Relaxed structures from a DFT study of interstitial Li at the 30° Shockley partial in Ge (Fd-3m)

They can include metastable forms and reference structures, such as a clean host or a free molecule. Learned potentials proposed many of the starting structures, and made any amorphous part.

The defect in the perfect supercell (Ge576Li, charge +3), relaxed in r2SCAN:
577
Lattice="20.8635 -19.6703 0 20.8635 19.6703 0 0 0 16.0607" pbc="T T T"
Ge 20.865 -17.211 0.003
Ge 23.183 -16.396 0.004
Ge 16.228 -13.93 0.002
Ge 23.182 -13.935 0.002
Ge 18.546 -13.115 0.003
Ge 25.499 -13.12 0.003
Ge 11.592 -10.654 0.002
Ge 18.546 -10.655 0.002
Ge 25.498 -10.659 0.002
Ge 13.909 -9.838 0.003
Ge 20.863 -9.839 0.003
Ge 27.815 -9.842 0.004
Ge 13.91 -7.378 0.002
Ge 20.863 -7.379 0.001
Ge 27.807 -7.381 0.003
Ge 9.274 -6.561 0.003
Ge 16.227 -6.561 0.003
Ge 23.179 -6.562 0.003
Ge 30.121 -6.556 0.018
Ge 9.275 -4.1 0.002
Ge 16.228 -4.101 0.002
Ge 23.18 -4.101 0.001
Ge 30.129 -4.096 0.001
Ge 37.103 -4.085 0.02
Ge 4.64 -3.282 0.004
Ge 11.592 -3.283 0.003
Ge 18.545 -3.284 0.003
Ge 25.496 -3.282 0.003
Ge 32.446 -3.275 0.015
Ge 4.639 -0.821 0.002
Ge 11.593 -0.823 0.002
Ge 18.547 -0.824 0.002
Ge 25.499 -0.821 0.002
Ge 32.448 -0.815 0.002
Ge 39.414 -0.815 0.007
Ge 0.005 -0.002 0.004
Ge 6.957 -0.005 0.003
Ge 13.91 -0.007 0.003
Ge 20.863 -0.007 0.003
Ge 27.814 -0.002 0.003
Ge 34.762 0.011 0.019
Ge 6.956 2.456 0.002
Ge 13.911 2.454 0.002
Ge 20.866 2.454 0.002
Ge 27.818 2.459 0.002
Ge 34.771 2.47 0.004
Ge 9.274 3.271 0.003
Ge 16.228 3.269 0.003
Ge 23.182 3.272 0.003
Ge 30.134 3.277 0.003
Ge 37.091 3.28 0.005
Ge 9.272 5.732 0.002
Ge 16.23 5.729 0.003
Ge 23.185 5.733 0.002
Ge 30.137 5.738 0.002
Ge 11.591 6.546 0.003
Ge 18.547 6.545 0.003
Ge 25.501 6.551 0.003
Ge 32.453 6.556 0.003
Ge 11.588 9.007 0.006
Ge 18.554 9.006 0.002
Ge 25.504 9.012 0.002
Ge 13.91 9.814 0.002
Ge 20.869 9.826 0.003
Ge 27.82 9.831 0.003
Ge 13.9 12.276 0.019
Ge 20.873 12.286 0.002
Ge 27.822 12.292 0.002
Ge 23.188 13.109 0.003
Ge 23.187 15.57 0.003
Ge 18.561 16.394 0.003
Ge 16.268 13.082 0.071
Ge 19.706 -16.394 2.011
Ge 19.705 -13.933 2.01
Ge 26.659 -13.936 2.009
Ge 15.068 -13.114 2.011
Ge 22.023 -13.118 2.011
Ge 15.069 -10.655 2.009
Ge 22.022 -10.657 2.009
Ge 28.975 -10.66 2.01
Ge 10.432 -9.838 2.011
Ge 17.386 -9.838 2.011
Ge 24.339 -9.841 2.011
Ge 10.434 -7.378 2.01
Ge 17.387 -7.378 2.009
Ge 24.337 -7.38 2.01
Ge 31.292 -7.383 2.013
Ge 12.751 -6.561 2.011
Ge 19.703 -6.562 2.01
Ge 26.653 -6.561 2.013
Ge 33.606 -6.555 2.021
Ge 5.799 -4.1 2.01
Ge 12.752 -4.1 2.01
Ge 19.705 -4.101 2.009
Ge 26.656 -4.1 2.009
Ge 33.61 -4.096 2.016
Ge 8.116 -3.283 2.011
Ge 15.069 -3.284 2.011
Ge 22.021 -3.284 2.01
Ge 28.972 -3.28 2.013
Ge 35.924 -3.275 2.022
Ge 1.163 -0.82 2.011
Ge 8.116 -0.822 2.01
Ge 15.07 -0.824 2.009
Ge 22.023 -0.824 2.009
Ge 28.974 -0.819 2.01
Ge 35.935 -0.815 2.014
Ge 3.481 -0.004 2.011
Ge 10.433 -0.006 2.011
Ge 17.387 -0.007 2.01
Ge 24.339 -0.005 2.01
Ge 31.29 0 2.013
Ge 38.252 0.002 2.014
Ge 3.479 2.457 2.01
Ge 10.433 2.455 2.01
Ge 17.389 2.453 2.01
Ge 24.342 2.456 2.009
Ge 31.294 2.461 2.01
Ge 38.251 2.462 2.011
Ge 5.797 3.273 2.011
Ge 12.751 3.27 2.011
Ge 19.705 3.27 2.01
Ge 26.658 3.275 2.01
Ge 33.61 3.281 2.014
Ge 12.751 5.73 2.01
Ge 19.709 5.73 2.01
Ge 26.661 5.735 2.01
Ge 33.614 5.741 2.01
Ge 8.113 6.55 2.011
Ge 15.069 6.545 2.011
Ge 22.025 6.549 2.01
Ge 28.977 6.554 2.011
Ge 15.068 9.006 2.014
Ge 22.028 9.009 2.011
Ge 28.979 9.014 2.01
Ge 10.429 9.827 2.013
Ge 17.39 9.807 2.014
Ge 24.344 9.829 2.011
Ge 24.346 12.29 2.01
Ge 19.727 13.114 2.014
Ge 26.662 13.109 2.011
Ge 19.711 15.574 2.015
Ge 22.029 16.39 2.012
Ge 17.423 12.264 2.065
Ge 20.866 -17.211 4.018
Ge 23.183 -16.396 4.019
Ge 16.228 -13.932 4.017
Ge 23.183 -13.935 4.017
Ge 18.545 -13.116 4.019
Ge 25.5 -13.119 4.018
Ge 11.592 -10.655 4.017
Ge 18.546 -10.656 4.017
Ge 25.499 -10.658 4.017
Ge 13.909 -9.838 4.018
Ge 20.863 -9.84 4.018
Ge 27.816 -9.841 4.018
Ge 13.91 -7.378 4.017
Ge 20.863 -7.379 4.017
Ge 27.816 -7.38 4.017
Ge 9.275 -6.561 4.018
Ge 16.227 -6.561 4.018
Ge 23.179 -6.562 4.018
Ge 30.132 -6.56 4.02
Ge 9.275 -4.1 4.017
Ge 16.228 -4.101 4.017
Ge 23.181 -4.101 4.017
Ge 30.133 -4.099 4.018
Ge 37.096 -4.096 4.021
Ge 4.64 -3.282 4.019
Ge 11.592 -3.283 4.018
Ge 18.545 -3.284 4.018
Ge 25.497 -3.282 4.018
Ge 32.448 -3.277 4.023
Ge 4.64 -0.821 4.018
Ge 11.593 -0.823 4.017
Ge 18.546 -0.824 4.017
Ge 25.499 -0.822 4.017
Ge 32.453 -0.817 4.018
Ge 39.413 -0.817 4.019
Ge 0.003 -0.002 4.019
Ge 6.957 -0.005 4.019
Ge 13.91 -0.007 4.018
Ge 20.863 -0.007 4.018
Ge 27.815 -0.003 4.019
Ge 34.77 0.001 4.021
Ge 6.957 2.456 4.017
Ge 13.911 2.453 4.017
Ge 20.866 2.453 4.016
Ge 27.818 2.458 4.017
Ge 34.773 2.461 4.018
Ge 9.274 3.272 4.018
Ge 16.228 3.27 4.018
Ge 23.182 3.272 4.018
Ge 30.134 3.277 4.019
Ge 37.09 3.278 4.019
Ge 9.273 5.733 4.017
Ge 16.23 5.73 4.018
Ge 23.185 5.732 4.017
Ge 30.137 5.737 4.017
Ge 11.591 6.548 4.018
Ge 18.548 6.543 4.019
Ge 25.501 6.551 4.018
Ge 32.453 6.556 4.019
Ge 11.59 9.009 4.018
Ge 18.554 9.002 4.023
Ge 25.504 9.012 4.017
Ge 13.907 9.826 4.02
Ge 20.868 9.827 4.019
Ge 27.82 9.831 4.018
Ge 13.908 12.286 4.02
Ge 20.875 12.287 4.023
Ge 27.822 12.292 4.017
Ge 16.22 13.114 4.032
Ge 23.19 13.109 4.02
Ge 23.187 15.57 4.018
Ge 18.549 16.392 4.021
Ge 19.705 -16.394 6.026
Ge 19.705 -13.933 6.024
Ge 26.66 -13.936 6.024
Ge 15.067 -13.115 6.026
Ge 22.023 -13.118 6.026
Ge 15.069 -10.655 6.024
Ge 22.022 -10.657 6.024
Ge 28.976 -10.659 6.024
Ge 10.432 -9.838 6.026
Ge 17.386 -9.839 6.026
Ge 24.339 -9.84 6.025
Ge 10.434 -7.378 6.025
Ge 17.386 -7.379 6.024
Ge 24.34 -7.379 6.024
Ge 31.293 -7.381 6.024
Ge 12.75 -6.561 6.026
Ge 19.703 -6.562 6.025
Ge 26.656 -6.561 6.025
Ge 33.609 -6.559 6.025
Ge 5.799 -4.1 6.025
Ge 12.752 -4.101 6.025
Ge 19.704 -4.101 6.024
Ge 26.657 -4.1 6.024
Ge 33.613 -4.099 6.024
Ge 8.116 -3.283 6.026
Ge 15.069 -3.284 6.026
Ge 22.021 -3.284 6.025
Ge 28.972 -3.28 6.025
Ge 35.929 -3.277 6.026
Ge 1.163 -0.82 6.025
Ge 8.116 -0.822 6.025
Ge 15.07 -0.824 6.024
Ge 22.023 -0.823 6.024
Ge 28.976 -0.82 6.024
Ge 35.933 -0.817 6.025
Ge 3.48 -0.004 6.026
Ge 10.433 -0.006 6.026
Ge 17.387 -0.007 6.026
Ge 24.339 -0.005 6.025
Ge 31.292 0 6.026
Ge 38.25 0 6.026
Ge 3.479 2.457 6.025
Ge 10.434 2.455 6.024
Ge 17.388 2.453 6.024
Ge 24.342 2.456 6.024
Ge 31.295 2.46 6.024
Ge 38.251 2.461 6.025
Ge 5.797 3.273 6.026
Ge 12.751 3.271 6.026
Ge 19.706 3.268 6.026
Ge 26.658 3.274 6.026
Ge 33.612 3.277 6.026
Ge 12.751 5.731 6.024
Ge 19.71 5.727 6.024
Ge 26.66 5.735 6.025
Ge 33.614 5.738 6.025
Ge 15.069 6.547 6.025
Ge 22.025 6.548 6.026
Ge 8.113 6.55 6.026
Ge 28.977 6.553 6.026
Ge 15.071 9.007 6.024
Ge 22.029 9.009 6.025
Ge 28.979 9.014 6.025
Ge 10.429 9.829 6.025
Ge 17.387 9.825 6.025
Ge 24.344 9.829 6.026
Ge 17.395 12.286 6.024
Ge 24.349 12.29 6.025
Ge 19.709 13.111 6.026
Ge 26.664 13.109 6.026
Ge 19.711 15.571 6.025
Ge 22.027 16.389 6.026
Ge 20.866 -17.211 8.032
Ge 23.183 -16.396 8.033
Ge 16.228 -13.932 8.032
Ge 23.182 -13.935 8.032
Ge 18.545 -13.116 8.033
Ge 25.5 -13.119 8.033
Ge 11.592 -10.655 8.032
Ge 18.546 -10.656 8.032
Ge 25.499 -10.658 8.031
Ge 13.909 -9.838 8.033
Ge 20.863 -9.84 8.033
Ge 27.816 -9.841 8.032
Ge 13.91 -7.378 8.032
Ge 20.862 -7.379 8.031
Ge 27.816 -7.38 8.031
Ge 9.275 -6.561 8.034
Ge 16.227 -6.561 8.033
Ge 23.179 -6.562 8.032
Ge 30.132 -6.56 8.03
Ge 9.275 -4.1 8.033
Ge 16.228 -4.101 8.032
Ge 23.181 -4.101 8.032
Ge 30.133 -4.099 8.031
Ge 37.096 -4.096 8.028
Ge 4.64 -3.282 8.034
Ge 11.592 -3.283 8.034
Ge 18.545 -3.284 8.033
Ge 25.497 -3.283 8.032
Ge 32.448 -3.277 8.028
Ge 4.64 -0.821 8.032
Ge 11.593 -0.823 8.032
Ge 18.547 -0.824 8.032
Ge 25.499 -0.822 8.032
Ge 32.453 -0.817 8.031
Ge 39.413 -0.818 8.031
Ge 0.003 -0.002 8.033
Ge 6.957 -0.005 8.034
Ge 13.91 -0.007 8.033
Ge 20.863 -0.007 8.033
Ge 27.815 -0.003 8.032
Ge 34.77 0.001 8.031
Ge 6.956 2.456 8.032
Ge 13.911 2.453 8.032
Ge 20.866 2.453 8.033
Ge 27.818 2.458 8.032
Ge 34.773 2.461 8.032
Ge 9.274 3.272 8.033
Ge 16.228 3.269 8.033
Ge 23.182 3.272 8.033
Ge 30.134 3.276 8.033
Ge 37.09 3.278 8.033
Ge 9.273 5.733 8.031
Ge 16.23 5.73 8.031
Ge 23.185 5.732 8.032
Ge 30.137 5.737 8.032
Ge 11.591 6.548 8.032
Ge 18.548 6.543 8.031
Ge 25.501 6.551 8.033
Ge 32.453 6.555 8.033
Ge 11.59 9.009 8.03
Ge 18.554 9.002 8.026
Ge 25.504 9.012 8.032
Ge 13.907 9.826 8.03
Ge 20.868 9.826 8.033
Ge 27.82 9.831 8.034
Ge 13.908 12.285 8.028
Ge 20.875 12.287 8.027
Ge 27.822 12.292 8.033
Ge 16.221 13.114 8.018
Ge 23.19 13.109 8.032
Ge 23.187 15.57 8.032
Ge 18.549 16.392 8.031
Ge 19.706 -16.394 10.04
Ge 19.705 -13.933 10.039
Ge 26.659 -13.936 10.039
Ge 15.068 -13.115 10.04
Ge 22.022 -13.118 10.04
Ge 15.069 -10.655 10.04
Ge 22.022 -10.657 10.039
Ge 28.975 -10.66 10.038
Ge 10.432 -9.838 10.041
Ge 17.386 -9.838 10.041
Ge 24.339 -9.841 10.04
Ge 10.434 -7.378 10.04
Ge 17.387 -7.378 10.04
Ge 24.337 -7.38 10.038
Ge 31.292 -7.384 10.035
Ge 12.751 -6.561 10.041
Ge 19.703 -6.562 10.04
Ge 26.653 -6.561 10.037
Ge 33.605 -6.555 10.029
Ge 5.799 -4.1 10.04
Ge 12.752 -4.101 10.04
Ge 19.704 -4.101 10.04
Ge 26.656 -4.1 10.039
Ge 33.61 -4.096 10.033
Ge 8.116 -3.283 10.041
Ge 15.069 -3.284 10.041
Ge 22.021 -3.284 10.04
Ge 28.972 -3.28 10.038
Ge 35.924 -3.276 10.029
Ge 1.163 -0.82 10.039
Ge 8.116 -0.822 10.04
Ge 15.07 -0.824 10.04
Ge 22.023 -0.824 10.04
Ge 28.974 -0.819 10.039
Ge 35.935 -0.815 10.036
Ge 3.48 -0.004 10.041
Ge 10.433 -0.006 10.041
Ge 17.387 -0.007 10.041
Ge 24.339 -0.005 10.04
Ge 31.29 0 10.038
Ge 38.252 0.002 10.038
Ge 3.479 2.457 10.039
Ge 10.433 2.454 10.039
Ge 17.389 2.453 10.039
Ge 24.342 2.456 10.04
Ge 31.294 2.461 10.04
Ge 38.251 2.462 10.039
Ge 5.797 3.273 10.041
Ge 12.751 3.27 10.041
Ge 19.705 3.27 10.041
Ge 26.658 3.274 10.04
Ge 33.61 3.281 10.038
Ge 12.751 5.73 10.038
Ge 19.708 5.73 10.039
Ge 26.661 5.735 10.04
Ge 33.614 5.74 10.039
Ge 8.113 6.55 10.04
Ge 15.069 6.545 10.04
Ge 22.025 6.549 10.041
Ge 28.977 6.554 10.041
Ge 15.068 9.006 10.034
Ge 22.028 9.009 10.039
Ge 28.979 9.014 10.04
Ge 10.429 9.826 10.037
Ge 17.39 9.806 10.037
Ge 24.344 9.829 10.041
Ge 17.424 12.264 9.983
Ge 24.346 12.29 10.04
Ge 19.727 13.113 10.038
Ge 26.662 13.109 10.041
Ge 19.711 15.573 10.035
Ge 22.029 16.39 10.041
Ge 20.865 -17.211 12.047
Ge 23.183 -16.396 12.048
Ge 16.228 -13.93 12.047
Ge 23.182 -13.935 12.047
Ge 18.546 -13.116 12.048
Ge 25.499 -13.12 12.048
Ge 11.592 -10.654 12.047
Ge 18.546 -10.655 12.047
Ge 25.498 -10.659 12.046
Ge 13.909 -9.838 12.049
Ge 20.863 -9.839 12.048
Ge 27.815 -9.843 12.046
Ge 13.91 -7.378 12.047
Ge 20.863 -7.379 12.047
Ge 27.807 -7.381 12.044
Ge 9.274 -6.561 12.049
Ge 16.227 -6.561 12.049
Ge 23.179 -6.562 12.048
Ge 30.121 -6.556 12.033
Ge 9.275 -4.1 12.048
Ge 16.228 -4.101 12.047
Ge 23.18 -4.101 12.047
Ge 30.129 -4.096 12.047
Ge 37.103 -4.085 12.029
Ge 4.64 -3.282 12.049
Ge 11.592 -3.283 12.049
Ge 18.545 -3.284 12.048
Ge 25.496 -3.282 12.047
Ge 32.446 -3.276 12.036
Ge 4.639 -0.822 12.047
Ge 11.593 -0.823 12.047
Ge 18.547 -0.824 12.047
Ge 25.499 -0.821 12.047
Ge 32.448 -0.815 12.047
Ge 39.413 -0.816 12.043
Ge 0.005 -0.002 12.048
Ge 6.957 -0.005 12.049
Ge 13.91 -0.007 12.049
Ge 20.863 -0.007 12.048
Ge 27.814 -0.002 12.047
Ge 34.762 0.01 12.033
Ge 6.956 2.456 12.047
Ge 13.911 2.453 12.047
Ge 20.866 2.454 12.047
Ge 27.818 2.459 12.047
Ge 34.772 2.47 12.045
Ge 9.274 3.271 12.048
Ge 16.228 3.269 12.048
Ge 23.182 3.272 12.048
Ge 30.134 3.277 12.048
Ge 37.091 3.28 12.047
Ge 9.272 5.732 12.046
Ge 16.23 5.729 12.046
Ge 23.185 5.733 12.047
Ge 30.137 5.738 12.047
Ge 11.591 6.546 12.048
Ge 18.547 6.545 12.048
Ge 25.501 6.551 12.048
Ge 32.453 6.556 12.048
Ge 11.588 9.007 12.042
Ge 18.554 9.005 12.047
Ge 25.504 9.012 12.047
Ge 13.91 9.814 12.049
Ge 20.87 9.826 12.048
Ge 27.82 9.831 12.049
Ge 13.9 12.276 12.029
Ge 20.873 12.286 12.047
Ge 27.822 12.292 12.048
Ge 16.268 13.081 11.979
Ge 23.188 13.109 12.049
Ge 23.187 15.57 12.047
Ge 18.561 16.394 12.049
Ge 19.709 -16.391 14.056
Ge 19.706 -13.931 14.055
Ge 26.657 -13.938 14.055
Ge 15.068 -13.115 14.056
Ge 22.023 -13.117 14.056
Ge 15.069 -10.655 14.055
Ge 22.022 -10.656 14.055
Ge 28.968 -10.665 14.054
Ge 10.432 -9.838 14.056
Ge 17.386 -9.838 14.056
Ge 24.339 -9.84 14.056
Ge 10.434 -7.378 14.055
Ge 17.387 -7.378 14.055
Ge 24.338 -7.379 14.054
Ge 31.228 -7.404 14.054
Ge 12.751 -6.561 14.056
Ge 19.703 -6.562 14.056
Ge 26.654 -6.56 14.055
Ge 33.533 -6.588 14.056
Ge 5.799 -4.1 14.055
Ge 12.752 -4.1 14.055
Ge 19.705 -4.101 14.055
Ge 26.655 -4.1 14.054
Ge 33.592 -4.084 14.055
Ge 8.116 -3.283 14.057
Ge 15.069 -3.284 14.056
Ge 22.021 -3.284 14.056
Ge 28.97 -3.278 14.056
Ge 35.931 -3.195 14.056
Ge 1.163 -0.819 14.055
Ge 8.116 -0.822 14.055
Ge 15.07 -0.824 14.055
Ge 22.023 -0.823 14.055
Ge 28.974 -0.818 14.055
Ge 35.932 -0.747 14.055
Ge 3.48 -0.004 14.057
Ge 10.433 -0.006 14.056
Ge 17.387 -0.007 14.056
Ge 24.339 -0.005 14.056
Ge 31.289 0.002 14.056
Ge 38.269 0.01 14.056
Ge 3.479 2.457 14.055
Ge 10.433 2.454 14.055
Ge 17.389 2.453 14.055
Ge 24.342 2.456 14.055
Ge 31.294 2.462 14.055
Ge 38.253 2.469 14.055
Ge 5.796 3.272 14.056
Ge 12.751 3.27 14.056
Ge 19.705 3.27 14.056
Ge 26.658 3.275 14.056
Ge 33.611 3.28 14.056
Ge 12.75 5.73 14.055
Ge 19.709 5.73 14.055
Ge 26.661 5.735 14.055
Ge 33.614 5.74 14.055
Ge 8.111 6.545 14.056
Ge 15.069 6.541 14.056
Ge 22.025 6.548 14.056
Ge 28.977 6.554 14.056
Ge 15.07 9.001 14.055
Ge 22.029 9.009 14.055
Ge 28.979 9.014 14.055
Ge 10.426 9.808 14.056
Ge 17.387 9.814 14.056
Ge 24.344 9.829 14.056
Ge 17.409 12.276 14.055
Ge 24.346 12.29 14.055
Ge 19.72 13.114 14.056
Ge 26.663 13.109 14.056
Li 15.068 13.932 14.054
Ge 19.715 15.573 14.055
Ge 22.032 16.39 14.057
